Relaxed point defects in CaSc2O4 (Pnma)

Each is one defect in a periodic cell, named by the atoms that it adds and removes. Nearby atoms may have rearranged, and its site needn't be the most stable one. Unless it was free, the lattice is the bulk crystal's, which may come from another functional.

One interstitial He atom (Ca12HeO48Sc24), relaxed in r2SCAN with the lattice free:
85
Lattice="0 -9.4175 0 -9.4466 -9.4175 0.006 0.0071 -18.835 -11.1248" pbc="T T T"
O -8.263 -35.316 -10.857
O -8.25 -32.189 -10.858
O -8.263 -29.062 -10.857
O -5.441 -32.189 -10.292
O -5.422 -29.093 -10.282
O -5.422 -25.867 -10.282
Sc -4.054 -27.48 -9.874
Sc -0.728 -25.911 -9.942
Sc -4.027 -24.343 -9.881
Sc -0.73 -22.771 -9.934
Sc -4.027 -21.199 -9.881
Sc -0.728 -19.632 -9.942
Ca -7.1 -30.62 -9.439
Ca -7.1 -24.34 -9.439
Ca -7.163 -27.48 -9.258
O -2.731 -25.92 -9.213
O -2.723 -22.771 -9.206
O -2.731 -19.623 -9.213
O -0.18 -24.344 -8.725
O -0.18 -21.198 -8.725
O -0.168 -18.062 -8.723
O -4.937 -27.48 -7.974
O -4.896 -24.339 -7.963
O -4.896 -21.203 -7.963
O -7.464 -29.045 -7.451
O -7.464 -25.915 -7.451
O -7.457 -22.771 -7.475
Ca -2.389 -21.203 -7.271
Ca -2.398 -18.062 -7.275
Ca -2.389 -14.922 -7.271
Sc -8.792 -27.48 -6.774
Sc -8.759 -24.338 -6.815
Sc -5.45 -22.771 -6.759
Sc -8.759 -21.205 -6.815
Sc -5.449 -25.904 -6.746
Sc -5.449 -19.639 -6.746
O -0.736 -19.631 -6.404
O -0.736 -16.494 -6.404
O -0.727 -13.354 -6.41
O -3.525 -22.771 -5.833
O -3.529 -19.629 -5.835
O -3.529 -16.496 -5.835
O -5.857 -21.204 -5.299
O -5.854 -18.062 -5.302
O -5.857 -14.921 -5.299
O -8.668 -24.341 -4.723
O -8.668 -21.201 -4.723
O -8.68 -18.062 -4.713
Sc -3.937 -18.062 -4.375
Sc -3.933 -14.918 -4.38
Sc -3.933 -11.79 -4.38
Sc -0.645 -16.487 -4.312
Sc -0.63 -13.354 -4.319
Sc -0.645 -10.22 -4.312
Ca -7 -22.771 -3.867
Ca -7.01 -19.624 -3.88
Ca -7.01 -16.501 -3.88
O -1.934 -14.919 -3.658
O -1.934 -11.789 -3.658
O -1.937 -8.645 -3.654
O -4.458 -16.484 -3.162
O -4.493 -13.354 -3.169
O -4.458 -10.224 -3.162
O -9.237 -19.637 -2.395
O -9.237 -16.488 -2.395
O -9.216 -13.354 -2.4
O -6.671 -18.062 -2.102
O -6.66 -14.924 -1.915
O -6.66 -11.784 -1.915
Ca -2.278 -13.354 -1.708
Ca -2.277 -10.216 -1.704
Ca -2.277 -7.074 -1.704
Sc -5.345 -16.475 -1.286
Sc -5.358 -13.354 -1.254
Sc -5.345 -10.232 -1.286
Sc -8.665 -18.062 -1.213
Sc -8.668 -14.923 -1.185
Sc -8.668 -11.785 -1.185
O -3.941 -11.786 -0.858
O -3.941 -5.504 -0.858
O -3.974 -8.645 -0.843
O -1.141 -8.645 -0.28
O -1.148 -5.502 -0.268
O -1.148 -2.37 -0.268
He -6.624 -8.645 -0.045
